Relaxed structures: In0.875Ga0.125As/In0.1875Al0.8125As0.6875Sb0.3125 on GaSb(001)

Each layer is strained to the substrate's lattice, and an alloy is one quasirandom cell.

A superlattice of the two layers (Al20As42Ga3In25Sb6), relaxed in r2SCAN:
96
Lattice="8.6394 0 0 0 8.6394 0 0 0 34.8324" pbc="T T T"
In 0.01 0.017 0.622
In 4.32 0.027 0.606
In 0.038 4.314 0.688
Ga 4.297 4.31 0.693
As 2.169 0.026 2.147
As 6.48 0.015 2.124
As 2.265 4.301 2.14
As 6.388 4.311 2.072
In 6.465 2.176 3.645
In 2.182 6.482 3.637
In 6.462 6.47 3.613
In 2.181 2.164 3.706
As 8.634 6.477 5.13
As 4.35 2.154 5.224
As 8.615 2.163 5.192
As 4.329 6.487 5.165
In 4.345 4.345 6.705
In 8.614 4.346 6.692
In 4.346 8.614 6.72
In 8.61 8.612 6.709
As 2.157 4.321 8.175
As 2.164 8.638 8.203
As 6.482 4.418 8.269
As 6.469 8.532 8.297
In 2.176 2.174 9.707
In 6.466 2.167 9.703
In 2.172 6.464 9.705
Ga 6.461 6.459 9.707
As 8.533 6.484 11.097
As 8.636 2.148 11.19
As 4.418 6.396 11.167
As 4.326 2.241 11.254
Ga 4.353 4.337 12.604
In 8.604 4.342 12.643
In 4.342 8.616 12.673
In 8.613 8.61 12.676
As 2.278 4.347 13.984
As 6.356 4.323 14.084
As 2.158 8.618 14.171
As 6.476 8.635 14.229
In 2.197 2.232 15.58
In 2.203 6.411 15.629
In 6.434 2.204 15.677
In 6.429 6.434 15.686
As 0.029 2.305 17.105
As 0.019 6.33 17.129
As 4.278 2.18 17.229
As 4.289 6.461 17.262
In 0.089 0.005 18.456
Al 4.213 0.01 18.503
Al 0.017 4.31 18.572
Al 4.297 4.31 18.568
As 2.177 4.31 19.922
As 6.459 4.302 19.893
As 2.246 0.007 19.991
Sb 6.4 0.018 19.992
Al 2.198 2.175 21.287
Al 6.455 6.347 21.316
Al 2.194 6.463 21.254
Al 6.448 2.294 21.381
As 0.017 6.381 22.524
As 0.034 2.259 22.577
As 4.31 6.465 22.64
As 4.288 2.169 22.727
Al 0.097 4.342 23.936
Al 4.219 4.359 23.986
Al 4.322 8.589 24.046
In 8.625 8.62 23.991
As 2.144 4.442 25.326
Sb 6.488 4.333 25.415
As 2.236 8.522 25.418
As 6.397 8.602 25.494
Al 6.446 2.06 26.844
In 2.189 2.196 26.751
Al 2.09 6.446 26.817
Al 6.556 6.55 26.938
As 0.04 6.403 28.28
Sb 8.583 2.229 28.375
Sb 4.283 6.473 28.377
Sb 4.369 2.169 28.48
Al 0.003 4.444 29.859
In 0.108 8.526 29.881
Al 4.192 8.611 29.946
Al 4.329 4.358 29.987
As 2.14 4.356 31.259
As 6.512 4.376 31.277
Sb 6.394 8.616 31.415
As 2.248 8.625 31.454
Al 2.172 2.229 32.648
Al 6.486 2.318 32.705
Al 2.193 6.429 32.698
Al 6.465 6.347 32.79
As 0.024 2.198 33.938
As 4.312 2.315 34.009
As 0.032 6.455 33.975
As 4.304 6.342 34.08
